Relaxed structures from a DFT study of these cases:
- an O vacancy with added 2 H near the interface of amorphous Al2O3 on amorphous InGaZnO4
- an O vacancy near the interface of amorphous Al2O3 on amorphous InGaZnO4

They can include metastable forms and reference structures, such as a clean host or a free molecule. Learned potentials proposed many of the starting structures, and made any amorphous part.

A periodic cell (Al52Ga20H2In20O157Zn20, charge +4), relaxed in r2SCAN:
271
Lattice="11 0 0 0 11 0 0 0 25.6374" pbc="T T T"
O 0.181 9.911 0.216
O 5.409 7.118 0.265
O 7.514 9.106 0.537
In 2.523 3.982 0.617
Ga 8.169 3.386 0.707
Zn 3.603 0.545 0.775
Ga 5.639 5.371 1.001
O 1.353 7.652 1.004
O 8.911 5.063 1.079
In 10.916 6.044 1.086
In 3.481 7.55 1.115
In 9.468 8.941 1.146
O 6.16 3.217 1.262
O 3.815 5.396 1.418
O 3.261 9.734 1.585
O 3.034 2.223 1.662
O 0.433 0.855 1.801
Zn 10.963 2.815 1.809
Zn 1.406 9.759 1.831
O 9.092 2.36 1.894
Zn 6.846 10.166 1.984
O 5.322 0.293 2.176
O 0.895 4.456 2.151
O 9.716 7.326 2.519
Ga 5.77 2.006 2.569
O 8.765 10.367 2.628
O 6.391 5.663 2.768
Zn 8.424 5.691 2.909
Ga 10.316 0.263 3.129
O 4.38 7.731 3.086
Ga 2.824 1.996 3.47
O 0.349 9.633 3.479
In 4.216 9.875 3.537
O 1.206 6.678 3.671
Zn 8.762 2.768 3.753
O 7.071 1.843 3.865
O 4.587 2.661 3.862
Zn 5.021 4.688 3.934
O 6.332 9.501 3.934
Ga 1.336 4.826 3.982
Ga 10.812 7.832 3.964
O 2.837 0.327 4.198
O 1.466 2.92 4.242
O 9.279 4.51 4.247
Zn 3.015 7.043 4.349
In 6.142 7.39 4.262
O 9.927 1.317 4.558
O 3.214 5.082 4.569
In 7.716 10.97 4.673
Zn 1.549 10.052 5.028
O 7.974 6.961 5.077
O 3.054 8.812 5.154
O 6.216 4.183 5.449
Ga 5.71 2.379 5.505
Zn 0.092 2.695 5.661
O 10.744 8.019 5.753
O 0.817 4.807 5.873
In 8.281 5.026 5.967
O 5.091 6.812 6.038
O 8.971 10.094 5.988
O 6.631 0.935 6.184
In 2.755 4.005 6.401
O 4.121 2.293 6.548
Zn 0.343 6.438 6.741
In 8.785 8.173 6.771
O 1.013 10.635 6.799
In 3.975 8.248 6.997
Zn 2.793 0.821 7.056
O 9.733 2.487 7.134
O 1.486 2.445 7.151
In 9.998 0.361 7.269
Zn 5.649 5.356 7.323
O 9.459 6.218 7.413
O 4.24 10.328 7.391
O 1.873 7.528 7.601
O 7.42 4.414 7.763
O 7.003 8.771 7.816
Ga 0.941 9.116 7.877
In 6.384 10.815 7.91
O 4.002 4.486 8.012
In 8.033 2.557 8.546
Ga 4.353 2.676 8.517
O 10.205 8.911 8.489
O 8.358 0.359 8.605
O 6.023 1.9 8.694
In 0.238 3.075 8.756
Zn 8.486 5.536 9.023
O 3.297 1.134 9.064
O 4.24 8.258 9.113
O 5.967 6.052 9.24
O 10.85 1.012 9.334
Ga 3.869 10.152 9.307
O 1.975 9.678 9.368
O 9.451 3.868 9.618
Zn 2.279 7.527 9.599
In 6.342 8.092 9.671
Zn 1.591 0.503 9.93
O 1.657 3.943 9.969
O 5.63 10.417 10.004
Ga 10.001 7.973 10.117
O 8.335 7.097 10.227
Ga 4.703 5.245 10.283
O 4.5 3.379 10.378
O 0.492 6.973 10.414
In 9.287 0.249 10.577
Zn 5.949 1.524 10.625
O 7.896 1.832 10.735
O 3.204 6.328 10.773
Ga 2.817 3.021 11.147
O 9.725 9.377 11.342
O 2.078 1.404 11.527
In 1.22 5.373 11.605
In 9.185 3.151 11.651
O 3.476 9.297 11.746
Ga 4.261 7.459 11.948
O 5.429 5.873 11.985
Zn 7.502 6.377 11.967
O 5.987 8.388 11.973
Zn 5.138 10.305 12.192
O 5.121 1.232 12.303
O 0.028 3.659 12.259
O 10.058 1.054 12.511
O 8.124 4.678 12.481
O 2.772 4.167 12.571
Ga 0.887 1.282 12.877
Ga 9.835 8.925 13.144
Ga 2.335 9.107 13.202
O 8.367 7.717 13.336
Zn 4.333 4.846 13.36
O 0.589 8.296 13.406
O 3.253 7.34 13.471
Ga 5.903 2.04 13.699
O 0.568 5.642 13.654
O 1.563 10.77 13.708
O 7.759 2.193 13.793
Ga 6.737 8.451 13.771
O 5.858 3.858 14.049
Al 0.116 3.99 14.044
O 6.328 10.204 14.024
Al 7.748 4.043 14.07
O 0.853 2.37 14.324
O 9.54 10.006 14.606
In 9.323 1.118 14.72
Al 0.693 7.029 14.65
O 9.472 3.749 14.796
O 3.134 9.264 15.044
O 7.493 5.517 15.112
O 5.734 7.582 15.187
O 4.097 5.694 15.324
Al 3.652 7.526 15.263
O 5.343 1.44 15.399
Al 1.948 10.507 15.415
Al 6.248 10.935 15.62
Al 5.798 5.654 15.75
O 10.287 7.339 15.667
O 3.078 3.385 15.816
O 1.999 6.799 15.784
Al 8.723 6.549 15.926
Al 1.437 2.491 16.033
O 0.706 4.247 15.981
Al 2.462 5.045 16.062
Al 9.842 9.08 16.142
O 7.871 0.335 16.225
O 0.563 9.737 16.25
O 2.286 0.966 16.272
O 8.171 8.251 16.299
Al 4.616 2.759 16.384
O 10.593 1.877 16.536
Al 9.9 3.599 16.587
O 5.746 4.095 16.761
Al 6.497 8.191 16.849
O 5.596 9.775 16.775
O 9.066 5.207 17.106
O 8.151 2.874 17.169
O 6.63 6.362 17.345
O 4.002 7.706 17.272
Al 7.348 4.411 17.427
Al 7.927 1.228 17.733
Al 4.255 9.347 17.811
O 2.822 10.224 17.821
O 4.303 1.959 17.933
O 2.469 5.229 17.877
Al 1.089 9.656 17.918
Al 2.679 1.072 18.096
O 1.603 2.576 18.052
Al 2.744 6.922 18.247
O 10.113 9.19 18.256
O 10.445 3.607 18.43
Al 10.911 1.804 18.529
O 1.351 7.997 18.454
O 6.514 0.629 18.683
Al 1.214 4.256 18.732
O 6.703 8.488 18.688
O 0.849 0.173 18.806
O 9.325 0.902 18.758
Al 7.242 6.803 19.014
Al 10.642 7.552 18.98
Al 9.502 5.05 19.059
O 8.982 6.841 19.094
O 7.617 4.725 19.174
O 0.239 5.815 19.247
Al 5.134 1.622 19.449
O 4.601 9.404 19.644
Al 9.551 10.352 19.56
Al 6.436 10.022 19.703
O 3.267 0.961 19.937
O 3.556 6.779 19.887
O 0.464 1.937 20.366
O 5.947 2.976 20.447
O 6.104 6.343 20.355
O 8.047 10.181 20.436
O 1.922 4.179 20.471
Al 1.071 0.259 20.643
Al 5 7.743 20.637
Al 6.636 4.648 20.656
O 10.741 7.857 20.715
O 9.735 4.692 20.809
O 5.544 0.487 20.924
Al 3.832 10.57 20.868
Al 2.772 5.616 20.954
O 2.205 9.706 20.953
O 10.539 10.389 21.011
Al 10.77 6.123 21.27
O 6.184 8.877 21.427
Al 1.216 2.913 21.563
Al 1.133 8.417 21.599
Al 6.562 1.831 21.769
O 1.62 6.641 21.796
Al 7.591 9.678 22.061
O 8.318 2.22 22.193
O 7.422 4.713 22.228
O 4.011 4.937 22.166
Al 9.179 3.86 22.253
H 3.163 7.315 22.325
O 4.052 7.742 22.295
O 1.056 0.499 22.473
O 2.683 2.442 22.577
O 0.017 3.497 22.686
H 4.441 5.643 22.672
O 9.942 6.297 22.781
Al 10.557 10.382 22.826
O 3.875 10.679 22.902
O 7.093 0.204 23.039
O 8.988 9.211 22.98
O 5.545 2.443 23.089
Al 4.049 3.376 23.111
O 0.576 8.923 23.23
Al 2.452 0.842 23.394
Al 3.95 8.93 23.626
Al 9.35 7.61 23.669
Al 8.43 1.335 23.77
Al 5.514 0.054 23.878
Al 7.655 5.269 23.915
O 9.934 0.501 24.111
O 9.101 4.198 24.108
O 7.669 7.055 24.144
O 5.551 9.291 24.248
Al 10.871 3.911 24.388
O 2.743 8.376 24.668
O 4.04 3.547 24.823
O 2.055 0.626 25.035
O 7.56 2.155 25.03
O 6.445 4.635 25.013
Al 0.954 8.443 24.998
Al 5.759 2.768 25.078
O 0.995 5.035 25.123
Al 6.582 8.095 25.121
O 5.074 1.042 25.189
O 10.233 7.628 25.207
O 0.099 2.534 25.438
Al 0.322 0.757 25.558

A periodic cell (Al52Ga20H2In20O157Zn20, charge +4), relaxed in r2SCAN:
271
Lattice="11 0 0 0 11 0 0 0 25.6374" pbc="T T T"
O 0.186 9.886 0.245
O 5.398 7.067 0.323
Ga 8.25 3.59 0.411
O 7.465 9.117 0.502
In 2.598 3.976 0.617
Zn 3.577 0.509 0.753
O 9.035 5.211 1.049
Ga 5.695 5.302 1.013
O 1.385 7.628 1.013
In 10.977 6.041 1.124
In 3.499 7.507 1.142
In 9.422 8.926 1.138
O 6.01 3.26 1.193
O 3.858 5.364 1.506
O 3.003 2.187 1.641
O 3.259 9.694 1.566
O 9.04 2.534 1.7
Zn 10.942 2.827 1.748
O 0.403 0.861 1.784
Zn 1.418 9.808 1.868
Zn 6.842 10.215 1.974
O 5.3 0.307 2.181
O 0.934 4.427 2.163
Ga 5.725 2.047 2.513
O 9.725 7.384 2.548
O 8.755 10.399 2.573
O 6.43 5.676 2.778
Zn 8.454 5.722 2.864
Ga 10.307 0.259 3.12
O 4.377 7.741 3.112
Ga 2.808 2.007 3.454
O 0.349 9.665 3.497
In 4.228 9.885 3.529
Zn 8.713 2.829 3.569
O 1.198 6.695 3.671
O 7.043 1.889 3.803
O 4.561 2.689 3.843
Zn 4.981 4.724 3.88
O 6.347 9.534 3.934
Ga 1.332 4.836 3.986
Ga 10.816 7.864 3.984
O 2.822 0.326 4.145
O 9.267 4.523 4.215
In 6.154 7.412 4.249
O 1.496 2.933 4.296
Zn 3.006 7.07 4.386
O 9.859 1.389 4.463
O 3.198 5.115 4.59
In 7.713 0.052 4.663
Zn 1.561 10.089 5.032
O 7.977 7.002 5.082
O 3.057 8.846 5.172
O 6.172 4.231 5.426
Ga 5.683 2.425 5.474
Zn 0.037 2.696 5.627
O 10.759 8.066 5.774
O 0.782 4.824 5.87
In 8.263 5.049 5.923
O 5.095 6.862 6.035
O 8.966 10.142 5.966
O 6.631 1.008 6.181
In 2.723 4.007 6.387
O 4.105 2.313 6.545
Zn 0.324 6.453 6.738
In 8.762 8.215 6.745
O 1.005 10.67 6.795
In 3.993 8.289 7.012
Zn 2.762 0.855 7.072
O 1.455 2.457 7.137
O 9.716 2.467 7.125
In 9.979 0.345 7.32
Zn 5.625 5.367 7.275
O 9.435 6.258 7.391
O 4.23 10.373 7.409
O 1.881 7.542 7.591
O 7.406 4.432 7.72
O 6.985 8.835 7.818
Ga 0.937 9.123 7.827
In 6.351 10.877 7.917
O 3.977 4.514 8.007
O 10.194 8.962 8.448
In 8.011 2.582 8.512
Ga 4.331 2.704 8.508
O 8.323 0.388 8.63
O 6.004 1.946 8.709
In 0.219 3.088 8.728
Zn 8.445 5.571 8.977
O 3.254 1.179 9.075
O 4.241 8.313 9.14
O 5.945 6.081 9.197
O 1.956 9.696 9.346
Ga 3.851 10.205 9.326
O 10.818 1.039 9.357
O 9.432 3.909 9.57
Zn 2.245 7.575 9.588
In 6.337 8.119 9.66
Zn 1.551 0.502 9.944
O 1.641 3.942 9.948
O 5.583 10.521 10.05
Ga 9.975 8.004 10.06
Ga 4.66 5.278 10.221
O 8.314 7.123 10.194
O 4.474 3.408 10.371
O 0.454 6.992 10.37
In 9.248 0.299 10.604
Zn 5.919 1.615 10.667
O 3.17 6.365 10.749
O 7.879 1.89 10.753
Ga 2.791 3.01 11.131
O 9.712 9.406 11.289
O 2.06 1.391 11.542
In 9.182 3.236 11.592
In 1.2 5.392 11.555
O 3.448 9.36 11.775
O 5.397 5.904 11.932
Zn 7.454 6.406 11.933
Ga 4.237 7.525 11.902
O 5.959 8.425 11.929
O 0.018 3.68 12.229
Zn 5.109 10.396 12.201
O 5.089 1.352 12.37
O 10.058 1.097 12.54
O 2.728 4.165 12.546
O 8.092 4.715 12.475
Ga 0.905 1.265 12.924
Ga 9.808 8.898 13.067
Ga 2.327 9.135 13.242
Zn 4.231 4.976 13.285
O 8.311 7.737 13.271
O 0.578 8.31 13.364
O 3.271 7.342 13.452
O 0.582 5.655 13.607
Ga 6.683 8.465 13.746
Ga 5.817 2.161 13.799
O 7.672 2.266 13.839
O 1.558 10.779 13.799
Al 0.151 4.006 14.011
O 6.276 10.229 13.993
O 5.807 4.024 14.136
Al 7.816 4.073 14.073
O 0.91 2.416 14.321
O 9.489 10.024 14.483
In 9.303 1.157 14.644
Al 0.676 7.035 14.608
O 9.511 3.768 14.762
O 5.708 7.549 15.138
O 3.117 9.243 15.072
O 7.516 5.459 15.19
O 4.04 5.677 15.322
Al 3.653 7.502 15.263
O 5.311 1.469 15.488
Al 5.738 5.34 15.544
O 10.219 7.343 15.547
Al 1.942 10.484 15.524
Al 6.239 10.942 15.601
O 1.967 6.823 15.753
O 3.064 3.401 15.934
O 0.705 4.279 15.985
Al 8.683 6.572 15.985
Al 9.778 9.071 15.963
O 7.89 0.371 16.133
Al 1.426 2.512 16.059
Al 2.432 5.083 16.107
O 0.452 9.726 16.248
O 2.278 0.995 16.307
O 8.132 8.286 16.263
O 10.569 1.925 16.522
Al 4.521 2.689 16.561
Al 9.915 3.676 16.578
O 5.577 9.764 16.73
Al 6.431 8.116 16.814
O 5.698 4.029 16.86
O 8.16 2.974 17.108
O 9.126 5.289 17.16
O 4.01 7.688 17.314
Al 7.336 4.512 17.445
O 6.717 6.343 17.376
Al 8.01 1.305 17.604
Al 4.184 9.382 17.729
O 2.682 10.161 17.696
O 2.449 5.287 17.909
Al 0.943 9.619 17.933
O 1.58 2.58 18.098
Al 2.538 0.975 18.186
O 4.205 1.855 18.151
O 10.44 3.647 18.427
Al 2.788 6.942 18.386
O 10.138 9.158 18.412
O 6.617 0.68 18.539
Al 10.868 1.86 18.506
O 1.385 8.024 18.578
O 6.756 8.501 18.619
O 0.768 0.224 18.722
O 9.3 0.943 18.729
Al 1.218 4.285 18.763
Al 7.289 6.855 19.044
Al 9.513 5.075 19.111
O 7.649 4.755 19.202
Al 10.698 7.572 19.185
O 0.238 5.817 19.334
O 9.02 6.877 19.308
Al 5.448 1.72 19.368
O 4.61 9.624 19.453
Al 6.397 10.03 19.486
Al 9.474 10.39 19.538
O 3.539 6.751 20.05
O 2.762 0.505 20.167
O 0.361 2.006 20.412
O 6.112 3.005 20.432
O 1.971 4.137 20.425
O 6.202 6.401 20.415
O 7.94 10.181 20.376
Al 1.012 0.387 20.582
Al 6.679 4.692 20.715
O 5.482 0.63 20.81
O 9.761 4.614 20.856
Al 4.955 7.574 20.909
O 10.962 7.808 20.93
O 10.512 10.442 20.929
Al 3.966 10.484 20.961
Al 2.852 5.483 21.12
Al 10.758 6.017 21.385
O 5.951 9.007 21.438
Al 1.256 2.967 21.538
O 3.008 8.888 21.694
Al 6.539 1.844 21.809
Al 1.42 8.055 21.91
O 1.531 6.266 22.024
Al 7.468 9.727 21.999
O 4.143 4.814 22.064
O 8.331 2.11 22.204
Al 9.208 3.695 22.247
O 7.514 4.647 22.261
O 1.183 0.179 22.398
O 2.628 2.444 22.631
O 0.05 3.484 22.686
O 4.703 7.195 22.696
Al 10.566 10.358 22.716
H 4.461 6.239 22.824
O 9.647 6.28 22.824
O 8.928 9.265 22.848
O 3.955 10.833 22.865
O 7.001 0.175 23.032
O 5.541 2.448 23.11
Al 4.058 3.428 23.082
H 6.746 7.214 23.126
Al 2.487 0.799 23.343
O 0.384 8.74 23.278
Al 3.884 8.711 23.363
Al 9.716 7.843 23.513
Al 8.401 1.229 23.785
Al 7.947 5.382 23.826
Al 5.42 0.009 23.909
O 7.356 7.178 23.895
O 9.97 0.457 24.049
O 9.204 4.101 24.172
O 5.38 9.269 24.254
Al 10.991 3.864 24.392
O 2.673 8.318 24.518
O 4.134 3.627 24.814
O 2.058 0.553 24.984
O 7.538 2.111 24.996
Al 5.754 2.695 25.059
O 6.835 4.734 25.118
O 1.055 5.027 25.137
Al 0.98 8.435 25.071
O 5.066 1.017 25.227
O 10.173 7.63 25.208
Al 6.415 8.165 25.155
O 0.207 2.488 25.409
Al 0.354 0.717 25.538

A periodic cell (Al52Ga20H2In20O157Zn20, charge +4), relaxed in r2SCAN:
271
Lattice="11 0 0 0 11 0 0 0 25.6374" pbc="T T T"
O 0.215 9.923 0.27
Ga 8.271 3.665 0.417
O 5.465 7.204 0.361
O 7.522 9.203 0.437
In 2.647 3.981 0.545
Zn 3.599 0.49 0.795
Ga 5.736 5.41 1.038
O 9.155 5.201 1.13
O 1.405 7.68 1.099
In 9.453 8.937 1.101
O 5.98 3.265 1.237
In 0.059 6.064 1.165
In 3.538 7.562 1.158
O 3.883 5.417 1.37
O 3.071 2.222 1.619
O 3.282 9.726 1.637
O 9.021 2.534 1.664
Zn 10.922 2.886 1.737
O 0.411 0.922 1.804
Zn 1.436 9.775 1.911
Zn 6.882 10.23 1.958
O 5.341 0.317 2.192
O 1.012 4.42 2.151
O 9.736 7.429 2.549
Ga 5.758 2.05 2.564
O 8.789 10.406 2.569
O 6.453 5.677 2.807
Zn 8.505 5.752 2.917
Ga 10.336 0.27 3.129
O 4.403 7.728 3.134
Ga 2.829 2.016 3.435
O 0.369 9.682 3.531
Zn 8.742 2.826 3.553
In 4.271 9.889 3.567
O 1.183 6.68 3.68
O 7.085 1.885 3.824
O 4.579 2.683 3.873
O 6.385 9.515 3.919
Zn 5.037 4.715 3.953
Ga 1.36 4.822 3.986
Ga 10.819 7.879 4.001
O 2.849 0.334 4.136
O 9.296 4.501 4.241
O 1.522 2.923 4.305
In 6.18 7.407 4.281
Zn 3.002 7.065 4.365
O 9.876 1.39 4.477
O 3.224 5.112 4.58
In 7.753 0.031 4.653
Zn 1.599 10.108 5.048
O 8.012 6.96 5.085
O 3.07 8.833 5.171
Ga 5.687 2.385 5.507
O 6.208 4.183 5.469
Zn 0.047 2.717 5.644
O 10.77 8.04 5.793
O 0.807 4.804 5.868
In 8.288 5.008 5.96
O 8.99 10.116 5.97
O 6.599 0.924 6.149
O 5.125 6.825 6.054
In 2.738 3.975 6.383
O 4.104 2.273 6.556
Zn 0.34 6.425 6.75
In 8.789 8.184 6.77
O 1.019 10.642 6.813
In 3.982 8.239 7.012
Zn 2.768 0.827 7.103
O 9.716 2.474 7.137
O 1.457 2.441 7.161
In 10.001 0.352 7.299
Zn 5.644 5.348 7.331
O 9.46 6.217 7.415
O 4.228 10.324 7.411
O 1.881 7.512 7.605
O 7.425 4.417 7.767
O 7.004 8.776 7.813
Ga 0.938 9.096 7.855
In 6.367 10.817 7.894
O 3.985 4.478 7.998
Ga 4.341 2.68 8.518
O 10.203 8.913 8.485
O 8.338 0.355 8.603
In 8.022 2.558 8.552
O 6.011 1.896 8.682
In 0.224 3.065 8.765
Zn 8.493 5.531 9.024
O 3.286 1.136 9.092
O 4.237 8.248 9.13
O 10.841 0.999 9.341
O 5.951 6.044 9.252
Ga 3.86 10.138 9.325
O 1.964 9.663 9.363
O 9.444 3.86 9.635
Zn 2.263 7.512 9.605
In 6.339 8.088 9.668
Zn 1.577 0.478 9.95
O 1.643 3.918 9.99
O 5.626 10.411 10.006
Ga 9.994 7.961 10.106
O 8.322 7.093 10.225
Ga 4.693 5.243 10.304
O 4.494 3.376 10.38
O 0.473 6.945 10.407
In 9.264 0.242 10.574
Zn 5.933 1.505 10.614
O 7.875 1.829 10.732
O 3.186 6.319 10.788
Ga 2.819 2.997 11.155
O 9.712 9.366 11.324
O 2.068 1.386 11.546
In 1.201 5.338 11.607
In 9.148 3.142 11.674
O 3.453 9.306 11.748
O 5.41 5.869 12.005
Zn 7.487 6.383 11.974
Ga 4.24 7.457 11.956
O 5.959 8.388 11.993
Zn 5.124 10.297 12.2
O 5.135 1.22 12.309
O 0.001 3.615 12.294
O 10.032 1.019 12.492
O 8.105 4.686 12.501
O 2.764 4.14 12.582
Ga 0.85 1.284 12.872
Ga 9.81 8.921 13.123
Ga 2.315 9.114 13.209
O 8.335 7.732 13.325
Zn 4.328 4.82 13.376
O 0.567 8.293 13.394
O 3.234 7.364 13.481
O 0.551 5.62 13.635
Ga 5.93 2.017 13.705
O 1.529 10.767 13.72
O 7.787 2.21 13.802
Ga 6.705 8.445 13.795
O 5.847 3.828 14.066
Al 0.06 3.987 14.079
Al 7.719 4.072 14.101
O 6.295 10.195 14.063
O 0.702 2.306 14.37
Al 0.668 7.011 14.621
O 9.527 9.999 14.592
In 9.343 1.114 14.723
O 9.419 3.843 14.856
O 7.443 5.559 15.123
O 3.091 9.26 15.087
O 5.705 7.601 15.237
O 4.076 5.689 15.319
Al 3.61 7.517 15.278
O 5.333 1.443 15.404
Al 1.889 10.493 15.429
O 10.254 7.309 15.623
Al 6.219 10.935 15.654
O 3.029 3.365 15.781
Al 5.767 5.689 15.802
O 1.962 6.782 15.762
O 0.668 4.24 15.969
Al 2.423 5.03 16.045
Al 8.699 6.53 15.951
Al 1.376 2.483 16.059
Al 9.83 9.042 16.095
O 7.856 0.356 16.219
O 2.217 0.946 16.294
O 8.173 8.247 16.317
O 0.514 9.721 16.289
Al 4.588 2.78 16.359
O 10.507 1.899 16.58
Al 9.831 3.638 16.641
O 5.694 4.123 16.793
O 5.568 9.772 16.832
Al 6.508 8.19 16.888
O 8.091 2.944 17.226
O 8.999 5.257 17.208
O 3.935 7.663 17.301
O 6.595 6.38 17.403
Al 7.253 4.456 17.564
Al 7.923 1.282 17.703
O 2.414 5.201 17.848
Al 4.194 9.298 17.81
O 4.261 1.978 17.899
O 2.793 10.218 17.888
Al 1.04 9.643 17.968
Al 2.65 1.079 18.101
O 1.557 2.576 18.051
Al 2.667 6.872 18.271
O 10.119 9.171 18.37
O 10.401 3.626 18.464
O 1.316 7.979 18.473
O 6.485 0.682 18.602
Al 10.873 1.823 18.551
O 6.75 8.513 18.686
O 0.802 0.192 18.809
O 9.267 0.927 18.786
Al 1.184 4.263 18.762
Al 9.441 5.072 19.146
Al 7.213 6.804 19.117
Al 10.65 7.564 19.15
O 7.476 4.812 19.31
O 0.203 5.807 19.302
O 8.965 6.874 19.302
Al 5.087 1.625 19.417
Al 6.419 10.107 19.51
Al 9.504 10.37 19.555
O 4.645 9.322 19.689
O 3.361 0.969 19.92
O 3.413 6.724 19.92
O 0.457 1.929 20.39
O 5.983 2.876 20.419
O 1.952 4.13 20.433
O 6.006 6.458 20.417
O 7.967 10.088 20.372
Al 0.976 0.226 20.649
Al 4.761 7.704 20.672
Al 6.29 4.691 20.847
O 5.627 0.311 20.865
O 9.744 4.635 20.855
O 10.973 7.81 20.891
O 2.109 9.76 20.857
Al 3.773 10.523 20.853
O 10.401 10.482 21.041
Al 2.922 5.455 21.081
Al 10.839 6.015 21.34
Al 1.24 2.933 21.544
Al 1.591 8.17 21.643
Al 6.626 1.72 21.655
O 4.415 4.693 21.776
O 6.348 8.62 21.822
O 1.607 6.313 21.931
Al 7.74 9.732 22.044
O 3.677 8.146 22.064
O 8.336 2.139 22.187
Al 9.156 3.759 22.239
O 7.401 4.66 22.283
O 1.063 0.469 22.487
O 2.669 2.522 22.63
O 0.031 3.504 22.672
H 5.86 8.806 22.656
O 9.725 6.271 22.789
Al 10.617 10.412 22.822
O 3.791 10.774 22.841
Al 4.21 3.365 22.944
O 7.15 0.123 23.043
O 5.46 2.057 22.957
H 7.131 7.434 22.959
O 9.106 9.237 22.968
O 0.608 8.791 23.243
Al 2.434 0.925 23.399
Al 9.997 7.811 23.452
Al 3.78 9.021 23.566
Al 5.434 0.244 23.691
Al 8.408 1.289 23.801
Al 7.885 5.419 23.831
O 7.346 7.182 23.882
O 9.952 0.503 24.148
O 5.435 9.349 24.119
O 9.182 4.149 24.166
Al 10.991 3.919 24.372
O 4.275 3.607 24.681
O 2.766 8.434 24.772
O 2.071 0.588 25.031
O 7.478 2.202 24.952
O 1.099 5.057 25.114
Al 6.466 8.245 25.105
Al 1.029 8.472 25.125
O 5.051 0.948 25.209
Al 5.715 2.614 25.214
O 10.316 7.636 25.179
O 6.923 4.876 25.255
O 0.241 2.547 25.402
Al 0.351 0.768 25.581
